Relaxed structures from a DFT study of interstitial H in amorphous Ga2O3

They can include metastable forms and reference structures, such as a clean host or a free molecule. Learned potentials proposed many of the starting structures, and made any amorphous part.

A periodic cell (Ga72HO108, charge -1), relaxed in r2SCAN:
181
Lattice="12.9124 0 0 0 12.9124 0 0 0 12.9124" pbc="T T T"
Ga 4.418 5.098 0.07
O 4.1 6.933 0.302
O 4.221 3.224 0.447
Ga 7.689 1.941 0.62
Ga 0.303 3.314 0.666
O 0.405 8.897 0.767
O 11.346 3.338 0.899
O 0.988 1.655 0.961
O 7.473 10.195 0.994
Ga 8.232 11.854 0.978
O 9.204 5.122 1.082
O 7.005 0.289 1.182
O 11.457 6.212 1.345
Ga 0.931 10.57 1.251
O 2.751 10.961 1.269
Ga 7.41 5.038 1.406
Ga 0.395 6.39 1.373
Ga 10.851 0.386 1.565
O 0.207 12.251 1.589
O 9.281 1.459 1.712
O 6.863 3.283 1.737
O 1.081 4.628 1.701
Ga 4.156 9.833 1.737
O 9.951 11.649 1.75
Ga 3.672 12.553 1.718
Ga 5.014 3.182 2.138
O 4.38 5.12 2.085
Ga 10.653 4.566 2.192
Ga 4.752 7.082 2.199
O 5.645 8.78 2.181
O 4.753 1.23 2.319
O 3.176 8.312 2.344
O 6.818 6.426 2.422
O 5.04 11.454 2.426
Ga 0.729 0.833 2.719
Ga 6.315 0.071 2.91
O 11.74 1.049 3.006
Ga 6.92 9.868 2.983
O 2.534 0.113 3.126
O 0.476 7.131 3.084
O 0.993 10.148 3.193
O 7.705 11.63 3.223
Ga 1.726 8.474 3.413
Ga 9.482 10.967 3.448
Ga 8.947 1.911 3.481
O 9.528 3.642 3.457
Ga 0.805 4.243 3.51
O 11.967 4.825 3.568
O 1.244 2.479 3.716
O 8.674 9.309 3.702
O 4.26 3.188 3.849
O 7.21 1.495 3.899
Ga 3.796 1.339 4.041
O 9.806 6.34 4.088
O 4.738 6.683 4.096
Ga 11.757 6.715 4.074
Ga 3.886 5.002 4.198
Ga 6.56 6.392 4.228
Ga 1.603 11.403 4.44
O 2.048 5.207 4.503
O 11.167 8.516 4.455
O 10.922 11.356 4.509
O 5.298 0.139 4.627
O 0.54 0.007 4.655
Ga 11.552 0.315 4.819
O 9.762 0.939 4.833
O 7.226 4.775 4.795
Ga 9.095 4.775 4.816
O 6.021 10.042 4.761
Ga 9.302 7.959 4.926
O 3.216 10.613 4.966
O 2.126 8.051 5.207
Ga 4.844 11.379 5.231
O 7.39 7.585 5.342
Ga 11.807 9.958 5.375
Ga 1.173 1.763 5.47
O 2.928 1.064 5.632
Ga 6.628 1.241 5.676
O 12.232 1.939 5.731
O 12.481 6.315 5.769
Ga 1.39 6.472 5.784
O 0.61 10.48 5.787
O 4.699 4.921 5.956
Ga 6.276 3.926 6.245
Ga 6.351 8.868 6.163
O 7.829 2.682 6.32
O 9.91 4.522 6.448
Ga 2.913 9.288 6.426
O 5.305 2.278 6.498
Ga 9.392 0.696 6.617
O 7.698 12.904 6.606
O 9.927 7.402 6.663
O 1.799 2.911 6.822
O 4.617 8.598 6.917
O 10.973 12.649 6.894
O 5.167 11.82 7.046
Ga 11.165 5.801 7.144
Ga 3.523 2.044 7.195
O 7.542 9.826 7.204
Ga 11.753 2.588 7.339
O 2.124 5.746 7.315
O 11.673 9.769 7.257
Ga 3.917 5.332 7.53
O 7.143 4.875 7.625
O 2.519 10.793 7.559
Ga 6.907 11.528 7.563
Ga 8.673 3.717 7.656
O 12.292 4.298 7.699
Ga 0.665 10.223 7.657
O 9.964 2.085 7.804
O 1.557 8.523 7.799
Ga 1.228 4.231 7.987
Ga 10.699 8.42 7.974
O 3.785 3.666 8.344
O 3.246 0.639 8.397
O 11.917 7.065 8.366
Ga 3.879 11.563 8.512
Ga 11.8 12.757 8.527
O 12.587 1.542 8.648
O 4.791 6.354 8.731
Ga 4.91 8.454 8.844
O 6.709 7.957 8.888
O 0.072 11.412 9.039
Ga 6.577 5.898 9.054
H 12.485 6.734 9.108
Ga 7.84 9.434 9.185
O 5.039 10.262 9.229
O 7.739 11.412 9.173
O 9.617 8.785 9.36
O 8.751 3.509 9.549
Ga 1.795 7.882 9.497
Ga 9.694 1.779 9.729
O 1.399 3.61 9.673
Ga 9.687 5.396 9.73
O 10.475 0.021 9.827
O 1.025 6.287 9.822
O 7.895 1.183 9.966
Ga 2.606 0.766 10.126
Ga 4.174 3.726 10.136
O 5.985 4.064 10.151
O 3.503 8.16 10.207
O 7.911 6.01 10.31
O 3.248 11.936 10.337
Ga 0.047 2.5 10.366
O 0.683 8.971 10.577
O 11.097 2.548 10.745
Ga 7.526 12.426 10.701
O 3.8 2.026 10.781
Ga 7.291 2.884 10.752
Ga 0.013 10.668 10.755
O 0.989 1 11.024
Ga 1.471 5.11 11.148
O 8.189 9.784 11.098
Ga 9.848 8.933 11.263
O 11.105 10.511 11.282
O 3.368 4.914 11.353
O 10.382 5.182 11.506
Ga 10.482 12.215 11.539
O 6.158 11.572 11.61
O 6.122 8.143 11.654
Ga 4.31 11.49 11.737
O 0.358 3.784 11.85
O 11.219 7.806 11.82
Ga 7.308 6.75 11.873
Ga 4.277 8.134 11.878
O 6.387 1.836 12.064
Ga 0.092 8.079 12.099
O 8.767 12.378 12.125
O 8.649 2.85 12.191
Ga 10.379 3.49 12.208
O 0.841 11.398 12.17
Ga 6.738 9.824 12.266
Ga 4.616 1.719 12.402
O 0.98 6.498 12.532
O 8.814 7.588 12.503
O 4.492 9.85 12.637
Ga 0.449 0.208 12.738
O 11.441 0.395 12.693
O 3.889 0.082 12.825
O 6.386 5.391 12.769
Ga 10.241 6.466 12.866

A periodic cell (Ga72HO108, charge -1), relaxed in HSE06:
181
Lattice="12.9124 0 0 0 12.9124 0 0 0 12.9124" pbc="T T T"
Ga 4.416 5.106 0.065
O 4.104 6.941 0.293
O 4.228 3.229 0.438
Ga 7.691 1.95 0.628
Ga 0.289 3.32 0.658
O 0.405 8.922 0.764
O 11.336 3.36 0.889
O 0.962 1.663 0.956
O 7.478 10.194 0.994
Ga 8.237 11.849 0.985
O 9.194 5.139 1.088
O 7.03 0.293 1.19
O 11.444 6.217 1.342
Ga 0.946 10.579 1.255
O 2.761 10.97 1.284
Ga 7.401 5.05 1.398
Ga 0.379 6.375 1.378
Ga 10.845 0.386 1.566
O 0.226 12.255 1.584
O 9.288 1.466 1.722
O 6.863 3.297 1.733
O 1.062 4.623 1.704
Ga 4.161 9.837 1.737
Ga 3.687 12.561 1.718
O 9.95 11.652 1.761
Ga 5.015 3.191 2.127
O 4.383 5.125 2.064
Ga 10.641 4.575 2.189
Ga 4.752 7.082 2.194
O 5.643 8.785 2.19
O 4.784 1.239 2.316
O 6.807 6.425 2.426
O 3.184 8.317 2.351
O 5.046 11.461 2.425
Ga 0.738 0.834 2.711
Ga 6.325 0.075 2.91
O 11.746 1.027 3.004
Ga 6.918 9.871 2.987
O 2.55 0.166 3.096
O 0.469 7.136 3.077
O 1.007 10.142 3.196
O 7.708 11.624 3.22
Ga 1.729 8.467 3.409
Ga 9.482 10.96 3.449
Ga 8.959 1.91 3.491
O 9.53 3.644 3.462
Ga 0.793 4.246 3.51
O 11.961 4.839 3.558
O 1.212 2.485 3.724
O 8.671 9.312 3.71
O 4.246 3.195 3.828
O 7.228 1.484 3.908
Ga 3.809 1.344 4.029
O 9.804 6.342 4.093
O 4.734 6.664 4.088
Ga 11.753 6.721 4.079
Ga 3.879 4.996 4.204
Ga 6.554 6.392 4.227
O 2.042 5.209 4.496
O 11.159 8.517 4.465
Ga 1.586 11.378 4.459
O 10.911 11.352 4.522
O 5.303 0.144 4.624
O 0.555 12.907 4.637
Ga 11.561 0.306 4.807
O 9.777 0.943 4.843
O 7.226 4.787 4.804
Ga 9.091 4.777 4.815
O 6.013 10.054 4.76
Ga 9.296 7.954 4.926
O 3.211 10.627 4.979
O 2.117 8.054 5.213
Ga 4.84 11.392 5.23
O 7.378 7.593 5.334
Ga 11.789 9.955 5.394
Ga 1.182 1.752 5.462
O 2.937 1.073 5.618
Ga 6.635 1.245 5.681
O 12.246 1.89 5.752
O 12.481 6.315 5.767
Ga 1.388 6.468 5.781
O 0.592 10.473 5.796
O 4.692 4.912 5.958
Ga 6.275 3.928 6.248
Ga 6.345 8.88 6.153
O 7.817 2.69 6.324
O 9.897 4.521 6.445
Ga 2.913 9.29 6.43
O 5.304 2.279 6.491
Ga 9.402 0.674 6.62
O 7.7 12.91 6.617
O 9.928 7.396 6.661
O 1.8 2.887 6.825
O 4.617 8.608 6.913
O 10.966 12.626 6.915
O 5.169 11.826 7.042
Ga 11.163 5.783 7.138
Ga 3.528 2.034 7.192
O 7.529 9.829 7.203
Ga 11.75 2.563 7.341
O 2.117 5.725 7.303
O 11.675 9.747 7.266
Ga 3.91 5.321 7.533
O 7.14 4.872 7.627
O 2.513 10.794 7.557
Ga 6.903 11.528 7.563
Ga 8.669 3.715 7.656
O 12.292 4.275 7.661
Ga 0.662 10.218 7.662
O 9.961 2.071 7.801
O 1.565 8.533 7.819
Ga 1.222 4.21 7.967
Ga 10.705 8.396 7.976
O 3.775 3.66 8.35
O 3.248 0.638 8.4
O 11.903 7.032 8.376
Ga 3.872 11.57 8.505
Ga 11.793 12.749 8.54
O 12.574 1.534 8.66
O 4.798 6.355 8.708
Ga 4.913 8.467 8.836
O 6.705 7.968 8.897
Ga 6.579 5.913 9.036
O 0.064 11.401 9.041
H 12.524 6.725 9.084
Ga 7.849 9.434 9.178
O 5.028 10.271 9.21
O 7.732 11.403 9.17
O 9.621 8.78 9.353
O 8.741 3.489 9.543
Ga 1.808 7.899 9.517
Ga 9.693 1.776 9.729
O 1.367 3.632 9.665
Ga 9.679 5.392 9.722
O 10.477 0.022 9.841
O 1.028 6.314 9.834
O 7.902 1.168 9.986
Ga 2.613 0.765 10.132
Ga 4.178 3.723 10.139
O 5.983 4.044 10.153
O 3.523 8.157 10.207
O 7.896 6.01 10.3
O 3.267 11.946 10.339
Ga 0.043 2.503 10.369
O 0.699 8.978 10.601
O 11.093 2.548 10.748
Ga 7.539 12.408 10.703
O 3.799 2.027 10.784
Ga 7.288 2.87 10.753
Ga 0.02 10.668 10.76
O 0.997 1.013 11.024
Ga 1.465 5.117 11.141
O 8.205 9.782 11.088
Ga 9.859 8.933 11.252
O 11.113 10.512 11.276
O 3.361 4.908 11.351
O 10.365 5.187 11.504
Ga 10.485 12.208 11.544
O 6.167 11.555 11.605
O 6.13 8.158 11.668
Ga 4.322 11.493 11.741
O 0.362 3.789 11.847
O 11.221 7.815 11.831
Ga 7.308 6.755 11.861
Ga 4.288 8.149 11.881
O 6.389 1.839 12.076
Ga 0.092 8.084 12.113
O 8.773 12.351 12.128
O 8.646 2.851 12.194
Ga 10.369 3.497 12.2
O 0.845 11.415 12.162
Ga 6.766 9.825 12.262
Ga 4.621 1.724 12.401
O 0.967 6.5 12.544
O 8.816 7.587 12.486
O 4.475 9.856 12.638
Ga 0.445 0.212 12.738
O 11.439 0.38 12.701
O 3.912 0.083 12.827
O 6.384 5.409 12.765
Ga 10.236 6.47 12.862
